Relaxed point defects in MgO (Fm-3m)

Each is one defect in a periodic cell, named by the atoms that it adds and removes. Nearby atoms may have rearranged, and its site needn't be the most stable one. Unless it was free, the lattice is the bulk crystal's, which may come from another functional.

P in place of one O atom (Mg39O38P, charge +3), loosely relaxed in r2SCAN:
78
Lattice="-6.3065 4.2043 6.3065 -6.3065 -6.3065 4.2043 6.3065 4.2043 6.3065" pbc="T T T"
O -2.154 -2.124 2.136
Mg -2.181 0.01 2.104
O -0.207 0.009 2.105
Mg -4.205 -4.229 4.049
O -4.209 -2.152 4.25
Mg -2.14 -2.084 4.225
Mg -4.193 -0.002 4.177
O -2.129 0.026 4.221
Mg -0.076 0.036 4.175
O -4.19 2.109 4.15
Mg -2.103 2.128 4.174
O 0.064 2.113 4.161
Mg 2.149 2.293 4.422
Mg -4.102 1.975 6.125
Mg -6.466 -4.216 6.301
O -6.258 -2.135 6.306
O -2.116 -2.06 6.309
Mg -4.2 -1.962 6.305
O -4.193 0.011 6.294
Mg -2.07 0.026 6.304
O 0.034 0.056 6.255
O -2.094 2.147 6.318
Mg -0.012 2.141 6.325
O -0.031 4.22 6.34
Mg -6.268 0.02 6.35
O 2.105 2.145 6.357
O -6.197 2.226 6.422
Mg -4.907 3.558 7.714
O -8.398 -2.092 8.378
Mg -6.316 -2.095 8.4
O -4.203 -2.067 8.386
Mg -2.109 -2.044 8.392
Mg -8.43 -0.019 8.406
O -6.333 -0.027 8.431
Mg -4.203 -0.006 8.422
O -2.08 0.019 8.408
Mg -0.004 0.051 8.362
O -4.193 1.986 8.423
Mg -2.118 2.074 8.428
Mg 2.089 2.119 8.416
O -0.03 2.151 8.429
Mg 0.073 4.232 8.435
O 2.096 4.208 8.42
Mg -6.486 1.954 8.515
O -2.157 4.384 8.575
P -3.707 4.966 8.895
O -10.513 -2.104 10.301
Mg -0.183 -1.994 10.315
Mg -8.427 -2.08 10.441
O -4.033 4.392 10.444
O -2.155 -2.061 10.491
Mg -6.292 -0.012 10.527
O -4.213 0.012 10.514
Mg -2.139 0.04 10.508
O 0.034 0.003 10.543
O -6.3 2.139 10.512
Mg -4.19 2.076 10.485
Mg 0.019 2.099 10.525
O -2.092 2.159 10.511
O 0.053 4.237 10.546
Mg 0.06 6.358 10.528
Mg -4.217 -2.046 10.554
O -8.447 -0.003 10.586
O -1.998 6.372 10.606
Mg -1.923 4.234 10.676
O -6.245 0.036 12.616
Mg -4.193 0.032 12.599
O -2.142 0.039 12.599
Mg -2.1 2.128 12.609
Mg -6.253 2.184 12.583
O -4.187 2.187 12.552
O -2.061 4.247 12.649
Mg -8.178 0.193 12.665
Mg -4.181 4.264 12.663
Mg -2.077 6.359 12.671
Mg -4.205 2.113 14.624
O -6.317 2.154 14.645
O -4.215 4.232 14.679

P in place of one O atom (Mg39O38P, charge +2, atomic moments summing to 0.6 μB), loosely relaxed in r2SCAN:
78
Lattice="-6.3065 4.2043 6.3065 -6.3065 -6.3065 4.2043 6.3065 4.2043 6.3065" pbc="T T T"
O -2.107 -2.125 2.129
Mg -2.131 -0.03 2.105
O -0.043 -0.042 2.063
Mg -4.208 -4.274 4.084
Mg -0.053 0.057 4.146
Mg -2.098 -2.101 4.219
Mg -4.206 -0.008 4.2
O -2.112 0.005 4.2
O -4.203 2.092 4.178
Mg -2.133 2.12 4.214
O -0.036 2.146 4.223
O -4.201 -2.172 4.274
Mg 2.11 2.377 4.578
Mg -4.203 2.025 6.22
O -4.207 4.12 6.209
Mg -6.556 -4.177 6.273
O -6.323 -2.105 6.305
O -2.078 -2.096 6.304
Mg -6.325 0.004 6.293
O -4.201 0.01 6.297
Mg -2.077 0.008 6.295
O 0.059 0.032 6.253
O -6.296 2.088 6.316
O -2.11 2.093 6.31
Mg -0.037 2.113 6.35
O 0.014 4.201 6.315
O 4.192 4.202 6.313
Mg -4.2 -1.964 6.358
O 2.102 2.101 6.426
P -4.203 -4.542 6.642
Mg -4.24 3.833 8.135
O -8.423 -2.086 8.386
Mg -6.337 -2.08 8.408
Mg -2.069 -2.08 8.406
Mg -8.403 -0.005 8.415
O -6.328 -0.005 8.401
Mg -4.202 -0.009 8.411
O -2.078 -0.003 8.4
Mg -0.006 -0.001 8.413
O -4.2 1.991 8.417
Mg -6.347 2.056 8.413
Mg -2.062 2.069 8.41
O 0.011 2.085 8.436
O -2.065 4.185 8.368
Mg 0.034 4.177 8.413
O 2.106 4.184 8.443
O -4.203 -2.008 8.481
Mg 2.107 2.099 8.461
O -4.205 4.716 10.003
Mg -2.053 4.262 10.449
Mg -8.387 -2.108 10.489
Mg -0.028 -2.114 10.484
O -8.394 -0.001 10.531
Mg -6.283 -0.014 10.489
O -4.203 -0.02 10.53
Mg -2.125 -0.011 10.486
O -0.018 -0.005 10.523
Mg -4.2 1.954 10.505
O -6.249 2.147 10.498
O -2.152 2.149 10.495
Mg 0.001 2.103 10.525
O 0.008 4.206 10.507
O -2.054 6.348 10.545
Mg 0.033 6.321 10.527
Mg -4.203 -2.036 10.602
Mg -8.145 0.044 12.592
O -6.223 0.016 12.604
Mg -4.201 -0.007 12.629
O -2.175 0.014 12.602
Mg -2.137 2.149 12.591
Mg -6.268 2.153 12.595
O -4.203 2.174 12.558
O -2.155 4.233 12.559
Mg -2.063 6.315 12.656
Mg -4.202 4.232 12.759
O -6.291 2.119 14.695
Mg -4.204 2.077 14.688
O -4.204 4.193 14.73

P in place of one O atom (Mg80O79P, charge -1), relaxed in r2SCAN:
160
Lattice="-4.2043 8.4086 8.4086 -8.4086 8.4086 -4.2043 -4.2043 -8.4086 8.4086" pbc="T T T"
Mg -8.436 6.283 -2.103
O -6.307 6.255 -2.102
O -8.494 8.321 -2.105
O -4.203 2.102 -0.014
Mg -2.121 2.102 -0.033
O -10.509 4.206 0
Mg -8.406 4.204 0.002
O -6.302 4.197 0.001
Mg -4.203 4.204 -0.002
O -8.414 6.289 0.004
Mg -6.307 6.283 0.028
Mg -8.401 8.418 -0.012
Mg -6.304 0.003 2.111
O -4.205 -0.002 2.1
Mg -2.124 -0.028 2.097
O -10.503 2.102 2.055
Mg -8.375 2.102 2.084
O -6.276 2.102 2.08
Mg -4.205 2.102 2.094
O -2.149 2.102 2.095
Mg -10.506 4.232 2.081
O -8.398 4.207 2.088
Mg -6.304 4.201 2.111
O -4.205 4.206 2.1
O -10.511 6.33 2.078
Mg -8.409 6.306 2.102
O -6.306 6.282 2.126
Mg -10.514 8.411 2.093
O -8.419 8.405 2.117
Mg -6.312 8.38 2.124
O -10.541 10.511 2.124
Mg -8.442 10.511 2.121
Mg -10.514 12.61 2.093
Mg -10.506 2.102 4.04
O -10.508 -0.087 4.119
O -8.318 2.102 4.122
O -10.508 4.292 4.119
Mg -6.307 -2.096 4.21
O -4.204 -2.102 4.204
Mg -2.102 -2.096 4.199
Mg -12.601 0.01 4.212
Mg -8.416 0.009 4.217
O -6.287 -0.002 4.206
Mg -4.204 -0.005 4.204
O -2.121 -0.001 4.203
Mg -6.281 2.102 4.184
O -4.204 2.102 4.204
Mg -2.127 2.102 4.225
Mg -12.601 4.195 4.212
Mg -8.416 4.195 4.217
O -6.287 4.206 4.206
Mg -4.204 4.209 4.205
O -2.122 4.206 4.203
Mg -10.511 6.33 4.177
O -8.404 6.324 4.201
Mg -6.307 6.3 4.21
O -4.205 6.306 4.205
O -10.516 8.416 4.204
Mg -8.411 8.409 4.203
O -6.309 8.407 4.205
O -12.615 10.511 4.219
Mg -10.523 10.511 4.208
O -8.424 10.511 4.203
O -10.516 12.606 4.204
Mg -6.298 -4.207 6.304
O -4.203 -4.203 6.287
Mg -8.381 -2.126 6.307
O -6.283 -2.126 6.307
Mg -4.199 -2.109 6.307
Mg -10.511 -0.166 6.306
O -8.323 -0.087 6.309
Mg -6.284 -0.028 6.312
O -4.203 -0.002 6.309
Mg -12.778 2.103 6.302
P -10.51 2.101 6.307
Mg -8.244 2.102 6.31
O -6.26 2.102 6.314
Mg -4.204 2.102 6.315
Mg -6.285 4.232 6.312
O -4.204 4.206 6.309
O -12.699 4.291 6.303
O -8.323 4.291 6.309
Mg -10.511 4.371 6.305
Mg -12.641 6.33 6.306
Mg -8.382 6.33 6.307
O -6.283 6.33 6.307
Mg -4.199 6.313 6.307
O -10.511 6.358 6.306
O -12.614 8.416 6.311
Mg -10.511 8.417 6.307
O -8.408 8.415 6.302
Mg -6.298 8.411 6.304
Mg -12.61 10.511 6.318
O -10.511 10.511 6.306
Mg -8.412 10.511 6.295
O -12.614 12.606 6.311
Mg -10.511 12.604 6.307
O -8.408 12.606 6.302
O -4.287 -6.306 8.319
O -6.321 -4.201 8.398
O -8.406 -2.119 8.414
Mg -6.307 -2.102 8.409
O -4.208 -2.085 8.404
Mg -8.422 0.01 8.401
O -6.292 -0.004 8.419
Mg -4.206 0 8.411
Mg -6.288 2.102 8.442
Mg -12.605 4.195 8.396
Mg -8.422 4.194 8.4
O -6.292 4.208 8.419
Mg -4.206 4.204 8.411
O -12.618 6.323 8.412
Mg -10.512 6.33 8.436
O -8.406 6.323 8.413
Mg -6.307 6.306 8.409
O -4.208 6.29 8.404
O -14.713 8.407 8.408
Mg -12.611 8.409 8.41
O -10.506 8.415 8.409
Mg -8.407 8.409 8.406
O -6.321 8.405 8.398
Mg -14.707 10.511 8.408
O -12.599 10.511 8.41
Mg -10.5 10.51 8.406
O -10.514 -0.088 8.494
O -12.703 2.102 8.492
O -8.326 2.102 8.499
O -10.514 4.291 8.494
Mg -10.516 2.102 8.573
Mg -6.328 -4.176 10.506
Mg -8.414 -2.096 10.511
O -6.331 -2.078 10.511
O -8.411 -0.002 10.531
Mg -6.316 0.002 10.514
Mg -8.388 2.102 10.536
O -6.285 2.102 10.541
O -12.624 4.208 10.526
Mg -10.516 4.232 10.533
O -8.41 4.206 10.531
Mg -6.316 4.202 10.514
O -14.715 6.283 10.487
Mg -12.613 6.306 10.511
O -10.511 6.33 10.535
Mg -8.414 6.3 10.511
O -6.331 6.283 10.511
Mg -14.71 8.381 10.489
O -12.602 8.405 10.496
O -10.519 2.102 10.558
Mg -6.307 -2.109 12.608
Mg -8.409 -0.005 12.613
Mg -10.519 2.102 12.613
O -8.409 2.102 12.613
Mg -12.616 4.204 12.612
O -10.514 4.206 12.614
Mg -8.409 4.209 12.613
Mg -14.715 6.283 12.585
O -12.608 6.289 12.61
O -8.407 -0.001 14.696
O -10.533 2.102 14.685
Mg -8.43 2.102 14.69

P in place of one O atom (Mg80O79P, charge +1, atomic moments summing to 1.3 μB), relaxed in r2SCAN:
160
Lattice="-4.2043 8.4086 8.4086 -8.4086 8.4086 -4.2043 -4.2043 -8.4086 8.4086" pbc="T T T"
O -6.312 6.234 -2.107
Mg -8.446 6.264 -2.105
O -8.46 8.357 -2.114
O -4.217 2.103 -0.005
Mg -2.144 2.1 -0.039
Mg -8.409 4.2 -0.002
O -6.31 4.195 0.006
Mg -4.213 4.201 0.001
O -8.406 6.302 -0.001
Mg -6.309 6.275 0.019
Mg -8.407 8.408 -0.008
O -10.513 2.098 2.034
Mg -6.311 0.005 2.113
O -4.218 -0.002 2.107
Mg -2.144 -0.038 2.098
Mg -8.39 2.102 2.075
O -6.31 2.103 2.107
Mg -4.223 2.102 2.099
O -2.172 2.097 2.094
Mg -10.509 4.224 2.074
O -8.414 4.2 2.105
Mg -6.311 4.204 2.108
O -4.215 4.208 2.1
O -10.507 6.309 2.101
Mg -8.409 6.307 2.102
O -6.31 6.304 2.103
Mg -10.507 8.409 2.097
O -8.403 8.414 2.099
Mg -6.309 8.389 2.13
O -10.508 10.51 2.097
Mg -8.427 10.512 2.13
Mg -10.506 12.609 2.091
Mg -10.552 2.058 3.963
O -2.101 -4.2 4.201
Mg -6.308 -2.093 4.215
O -4.205 -2.098 4.211
Mg -2.103 -2.1 4.204
O -10.522 -0.054 4.151
Mg -8.417 0 4.206
O -6.311 0.01 4.218
Mg -4.206 -0.001 4.208
O -2.103 0.003 4.2
O -8.413 2.103 4.212
Mg -6.279 2.104 4.192
O -4.204 2.102 4.204
Mg -2.129 2.1 4.217
O -10.511 4.202 4.21
Mg -8.41 4.206 4.213
O -6.305 4.201 4.209
Mg -4.203 4.206 4.2
O -12.606 6.306 4.209
Mg -10.508 6.339 4.186
O -8.411 6.312 4.206
Mg -6.305 6.305 4.205
O -4.203 6.302 4.197
Mg -12.605 8.412 4.204
O -10.507 8.418 4.198
Mg -8.408 8.413 4.206
O -6.308 8.405 4.208
O -12.601 10.511 4.209
Mg -10.511 10.511 4.205
O -8.415 10.512 4.208
Mg -12.606 12.609 4.202
O -10.508 12.601 4.196
Mg -6.305 -4.203 6.308
O -4.198 -4.205 6.306
Mg -8.392 -2.133 6.308
O -6.304 -2.102 6.313
Mg -4.2 -2.104 6.309
Mg -10.553 -0.244 6.264
O -8.413 0.004 6.308
Mg -6.275 -0.017 6.312
O -4.194 -0.004 6.308
Mg -12.855 2.061 6.261
P -10.511 2.102 6.307
O -6.236 2.108 6.315
Mg -4.185 2.103 6.31
O -12.609 4.201 6.305
Mg -6.265 4.243 6.311
O -4.191 4.207 6.301
O -8.357 4.257 6.318
Mg -10.469 4.449 6.349
Mg -12.63 6.338 6.305
Mg -8.371 6.349 6.31
O -6.29 6.321 6.306
Mg -4.199 6.306 6.298
O -10.505 6.38 6.311
O -12.615 8.417 6.303
Mg -10.509 8.432 6.307
O -8.405 8.42 6.306
Mg -6.305 8.41 6.301
Mg -12.606 10.511 6.312
O -10.511 10.511 6.306
Mg -8.416 10.511 6.301
O -12.617 12.602 6.306
Mg -10.512 12.591 6.306
O -8.407 12.605 6.31
Mg -8.166 2.144 6.351
O -4.256 -6.317 8.356
O -6.312 -4.205 8.411
Mg -4.204 -4.21 8.409
O -8.416 -2.102 8.403
Mg -6.306 -2.102 8.408
O -10.511 0.003 8.404
Mg -8.409 0.006 8.408
O -6.301 0.002 8.406
O -12.608 2.102 8.401
Mg -6.265 2.105 8.448
Mg -12.604 4.205 8.406
Mg -8.391 4.223 8.427
O -6.294 4.206 8.412
O -12.609 6.311 8.402
Mg -10.509 6.35 8.448
O -8.408 6.32 8.413
Mg -6.306 6.307 8.409
O -4.205 6.294 8.404
Mg -12.613 8.412 8.403
O -10.514 8.421 8.417
Mg -8.416 8.413 8.41
O -6.319 8.407 8.405
Mg -4.222 8.39 8.39
O -12.607 10.511 8.405
Mg -10.511 10.511 8.408
O -8.357 2.113 8.461
O -10.499 4.259 8.462
Mg -10.47 2.147 8.65
Mg -6.338 -4.186 10.505
Mg -8.413 -2.1 10.508
O -6.308 -2.102 10.504
O -8.414 0.001 10.511
Mg -6.308 -0.001 10.509
Mg -8.374 2.105 10.55
O -6.292 2.102 10.525
O -12.609 4.201 10.513
O -8.41 4.208 10.525
Mg -6.308 4.204 10.516
O -14.71 6.288 10.489
Mg -12.613 6.307 10.511
O -10.516 6.325 10.532
Mg -8.415 6.307 10.52
O -6.323 6.293 10.512
Mg -14.716 8.369 10.468
O -12.617 8.413 10.508
O -10.509 2.107 10.579
Mg -10.51 4.244 10.553
O -6.302 -4.214 12.599
Mg -6.305 -2.111 12.602
Mg -8.41 -0.007 12.608
O -6.306 -0.009 12.6
Mg -10.518 2.105 12.626
O -8.409 2.102 12.613
Mg -6.299 2.1 12.6
Mg -12.613 4.201 12.618
O -10.511 4.214 12.626
Mg -8.407 4.212 12.617
Mg -14.717 6.264 12.574
O -12.617 6.303 12.619
O -8.407 -0.003 14.701
O -10.525 2.103 14.701
Mg -8.443 2.1 14.677

P in place of one O atom (Mg80O79P, atomic moments summing to 0.6 μB), relaxed in r2SCAN:
160
Lattice="-4.2043 8.4086 8.4086 -8.4086 8.4086 -4.2043 -4.2043 -8.4086 8.4086" pbc="T T T"
O -6.302 6.246 -2.108
Mg -8.427 6.286 -2.105
O -8.44 8.376 -2.112
O -4.212 2.102 -0.01
Mg -2.135 2.103 -0.04
O -10.506 4.209 -0.002
Mg -8.407 4.204 0
O -6.307 4.197 0.003
Mg -4.211 4.203 -0.001
Mg -10.505 6.313 -0.004
O -8.405 6.302 -0.003
Mg -6.306 6.285 0.019
Mg -8.393 8.423 -0.017
O -10.51 2.097 2.046
Mg -6.304 0.004 2.111
O -4.206 0 2.102
Mg -2.121 -0.019 2.097
Mg -8.386 2.101 2.086
O -6.296 2.103 2.097
Mg -4.215 2.104 2.097
O -2.16 2.107 2.091
Mg -10.508 4.224 2.083
O -8.409 4.202 2.099
Mg -6.311 4.203 2.11
O -4.215 4.208 2.103
O -10.506 6.317 2.092
Mg -8.409 6.306 2.102
O -6.311 6.296 2.112
Mg -10.506 8.41 2.094
O -8.409 8.411 2.105
Mg -6.309 8.389 2.121
O -10.522 10.51 2.107
Mg -8.432 10.513 2.118
Mg -10.513 12.609 2.092
Mg -10.548 2.06 4.001
O -10.51 -0.078 4.127
Mg -6.302 -2.097 4.21
O -4.198 -2.099 4.205
Mg -8.406 -0.005 4.205
O -6.293 0.002 4.208
Mg -4.2 -0.002 4.203
O -2.104 0.004 4.198
O -8.375 2.094 4.175
Mg -6.286 2.101 4.191
O -4.204 2.102 4.204
Mg -2.122 2.104 4.217
O -10.517 4.236 4.175
Mg -8.424 4.19 4.221
O -6.304 4.2 4.211
Mg -4.208 4.206 4.206
O -2.115 4.203 4.201
Mg -10.511 6.328 4.185
O -8.412 6.312 4.207
Mg -6.312 6.3 4.208
O -4.21 6.303 4.203
Mg -12.607 8.41 4.205
O -10.51 8.416 4.201
Mg -8.41 8.41 4.204
O -6.311 8.404 4.206
O -12.606 10.511 4.213
Mg -10.515 10.511 4.205
O -8.419 10.511 4.203
Mg -12.611 12.611 4.205
O -10.513 12.603 4.199
Mg -6.3 -4.207 6.304
O -4.199 -4.204 6.295
Mg -8.373 -2.137 6.306
O -6.282 -2.124 6.308
Mg -4.195 -2.108 6.306
Mg -10.471 -0.205 6.265
O -8.331 -0.078 6.308
Mg -6.271 -0.036 6.311
O -4.193 -0.004 6.306
Mg -12.816 2.142 6.263
P -10.511 2.102 6.306
Mg -8.205 2.063 6.349
O -6.249 2.097 6.317
Mg -4.194 2.101 6.311
O -8.377 4.238 6.317
Mg -6.287 4.223 6.312
O -4.202 4.204 6.307
O -12.691 4.283 6.305
Mg -10.551 4.41 6.348
Mg -12.649 6.341 6.307
Mg -8.39 6.327 6.309
O -6.299 6.314 6.307
Mg -4.205 6.306 6.302
O -10.515 6.368 6.312
O -12.615 8.418 6.309
Mg -10.511 8.424 6.308
O -8.408 8.414 6.305
Mg -6.306 8.407 6.302
Mg -12.606 10.511 6.316
O -10.511 10.511 6.306
Mg -8.415 10.51 6.297
O -12.613 12.607 6.308
Mg -10.511 12.598 6.305
O -8.407 12.604 6.304
O -4.28 -6.307 8.329
O -6.323 -4.201 8.402
Mg -4.207 -4.203 8.408
O -8.411 -2.113 8.411
Mg -6.306 -2.102 8.409
O -4.202 -2.091 8.406
O -10.504 -0.032 8.438
Mg -8.406 -0.001 8.409
O -6.29 -0.003 8.415
O -12.646 2.11 8.437
Mg -6.274 2.102 8.448
Mg -12.615 4.209 8.407
Mg -8.407 4.207 8.415
O -6.295 4.207 8.414
O -12.617 6.322 8.412
Mg -10.511 6.342 8.446
O -8.406 6.318 8.412
Mg -6.306 6.307 8.409
O -4.207 6.295 8.405
Mg -12.612 8.412 8.409
O -10.509 8.418 8.414
Mg -8.41 8.41 8.408
O -6.318 8.406 8.403
Mg -4.206 8.407 8.402
Mg -14.706 10.51 8.404
O -12.603 10.511 8.41
Mg -10.507 10.511 8.408
O -8.333 2.103 8.488
O -10.511 4.282 8.485
Mg -10.473 2.144 8.612
Mg -6.342 -4.168 10.506
Mg -8.418 -2.097 10.511
O -6.331 -2.081 10.509
O -8.414 0 10.522
Mg -6.313 0.002 10.513
Mg -8.377 2.104 10.544
O -6.285 2.103 10.536
O -12.618 4.205 10.519
Mg -10.512 4.242 10.544
O -8.405 4.21 10.528
Mg -6.307 4.206 10.515
O -14.716 6.284 10.487
Mg -12.613 6.307 10.511
O -10.509 6.33 10.535
Mg -8.408 6.307 10.515
O -6.313 6.299 10.51
Mg -14.714 8.371 10.477
O -12.608 8.409 10.502
O -10.511 2.108 10.567
Mg -6.311 -2.108 12.607
Mg -8.413 -0.007 12.611
O -6.307 -0.004 12.608
Mg -10.519 2.103 12.618
O -8.409 2.102 12.613
Mg -12.614 4.201 12.612
O -10.51 4.209 12.618
Mg -8.405 4.211 12.615
Mg -14.714 6.272 12.575
O -12.609 6.291 12.61
O -8.412 -0.006 14.698
O -10.532 2.101 14.689
Mg -8.44 2.1 14.682

Ag in place of one Mg atom (AgMg38O39, charge -3), relaxed in r2SCAN:
78
Lattice="-6.3065 4.2043 6.3065 -6.3065 -6.3065 4.2043 6.3065 4.2043 6.3065" pbc="T T T"
O -2.116 -2.107 2.099
Mg -2.089 0.002 2.073
O -0.004 0.002 2.361
Mg -4.233 -4.231 4.196
O -4.192 -2.078 4.193
Mg -2.115 -2.094 4.188
Mg -4.208 0.009 4.21
O -2.13 0.005 4.225
O -4.205 2.098 4.197
Mg -2.106 2.1 4.206
O -0.008 2.125 4.228
Mg 2.09 2.1 4.207
Mg -0.009 0.011 4.274
Mg -6.314 -4.235 6.273
O -4.205 -4.204 6.305
O -6.316 -2.101 6.315
Mg -4.208 -2.115 6.292
O -2.131 -2.112 6.277
Mg -6.315 -0.08 6.316
O -4.193 -0.03 6.309
Mg -2.116 -0.012 6.314
O -0.009 0.011 6.298
O -6.31 1.829 6.306
Mg -4.233 2.124 6.306
O -2.083 2.076 6.307
Mg -0.007 2.087 6.315
O 2.068 2.075 6.307
O -0.01 4.202 6.302
O -8.39 -2.109 8.38
Mg -6.314 -2.117 8.391
O -4.238 -2.109 8.38
Mg -2.089 -2.107 8.429
Mg -8.412 -0.008 8.404
O -6.314 -0.032 8.429
Mg -4.216 -0.009 8.404
O -2.116 0.002 8.404
Mg -0.007 -0.03 8.435
Mg -6.314 2.129 8.374
O -4.206 2.097 8.406
Mg -2.106 2.107 8.405
O -0.009 2.129 8.38
Mg 2.09 2.108 8.405
Mg -4.232 4.206 8.38
O -2.082 4.208 8.428
Mg -0.007 4.215 8.417
O 2.068 4.208 8.429
O -10.254 -2.104 10.507
Mg -8.341 -2.104 10.506
Mg -4.291 -2.104 10.506
O -2.381 -2.103 10.508
Ag -0.016 -2.105 10.504
O -8.389 0.022 10.502
Mg -6.313 0.011 10.493
O -4.239 0.024 10.501
Mg -2.089 -0.026 10.503
O -0.003 0.269 10.504
O -6.315 2.087 10.509
Mg -4.208 2.111 10.495
O -2.129 2.127 10.499
Mg -0.008 2.178 10.493
O -4.193 4.21 10.532
Mg -2.116 4.214 10.516
O -0.009 4.199 10.494
O -2.116 6.304 10.504
Mg -0.007 6.333 10.535
Mg -6.315 2.087 12.533
Mg -8.412 -0.002 12.603
O -6.315 -0.028 12.58
Mg -4.217 -0.002 12.601
O -2.116 0 12.612
O -4.193 2.093 12.582
Mg -2.117 2.089 12.598
Mg -4.209 4.192 12.62
O -2.131 4.177 12.616
Mg -2.088 6.329 12.612
O -6.31 2.098 14.445
Mg -4.233 2.097 14.735
O -4.205 4.206 14.709

Ag in place of one Mg atom (AgMg38O39, charge -2, atomic moments summing to 0.6 μB), relaxed in r2SCAN:
78
Lattice="-6.3065 4.2043 6.3065 -6.3065 -6.3065 4.2043 6.3065 4.2043 6.3065" pbc="T T T"
O -2.103 -2.105 2.096
Mg -2.086 0 2.082
O 0.002 -0.001 2.333
Mg -4.218 -4.224 4.196
O -4.184 -2.084 4.193
Mg -2.103 -2.097 4.192
Mg -4.198 0.005 4.209
O -2.118 0.003 4.222
O -4.199 2.1 4.199
Mg -2.096 2.098 4.205
O 0.001 2.121 4.222
Mg 2.099 2.098 4.206
Mg 0.002 0.009 4.263
Mg -6.303 -4.227 6.282
O -4.198 -4.21 6.301
O -6.305 -2.101 6.312
Mg -4.199 -2.115 6.293
O -2.118 -2.112 6.282
Mg -6.305 -0.067 6.314
O -4.186 -0.025 6.309
Mg -2.105 -0.012 6.312
O 0.002 0.005 6.297
O -6.305 1.861 6.304
Mg -4.217 2.114 6.304
O -2.078 2.079 6.307
Mg 0.002 2.087 6.311
O 2.083 2.078 6.306
Ag -6.304 4.2 6.307
O -3.963 4.2 6.3
O 0.002 4.201 6.303
Mg 2.039 4.201 6.301
O 3.968 4.199 6.301
O -8.385 -2.11 8.382
Mg -6.305 -2.115 8.394
O -4.225 -2.111 8.382
Mg -2.086 -2.108 8.422
Mg -8.401 -0.009 8.403
O -6.303 -0.026 8.427
Mg -4.205 -0.01 8.404
O -2.102 -0.003 8.406
Mg 0.004 -0.024 8.425
Mg -6.305 2.118 8.384
O -4.199 2.099 8.402
Mg -2.095 2.104 8.404
O 0.002 2.122 8.382
Mg 2.099 2.103 8.404
Mg -4.216 4.204 8.388
O -2.08 4.206 8.425
Mg 0.002 4.21 8.415
O 2.083 4.206 8.425
Mg -8.34 -2.104 10.506
O -8.386 0.018 10.501
Mg -6.306 0.008 10.499
O -4.225 0.018 10.502
Mg -2.087 -0.021 10.503
O 0.001 0.232 10.501
O -6.303 2.09 10.512
Mg -4.198 2.107 10.498
O -2.118 2.118 10.499
Mg 0.002 2.16 10.494
O -4.185 4.207 10.527
Mg -2.104 4.208 10.515
O 0.003 4.194 10.497
O -2.105 6.304 10.506
Mg 0.001 6.322 10.528
Mg -6.305 2.087 12.548
Mg -8.401 -0.003 12.602
O -6.303 -0.026 12.588
Mg -4.206 -0.003 12.603
O -2.103 -0.005 12.608
O -4.185 2.092 12.588
Mg -2.104 2.09 12.599
Mg -4.199 4.193 12.617
O -2.118 4.179 12.615
Mg -2.086 6.318 12.611
O -6.305 2.095 14.479
Mg -4.217 2.096 14.727
O -4.197 4.2 14.712
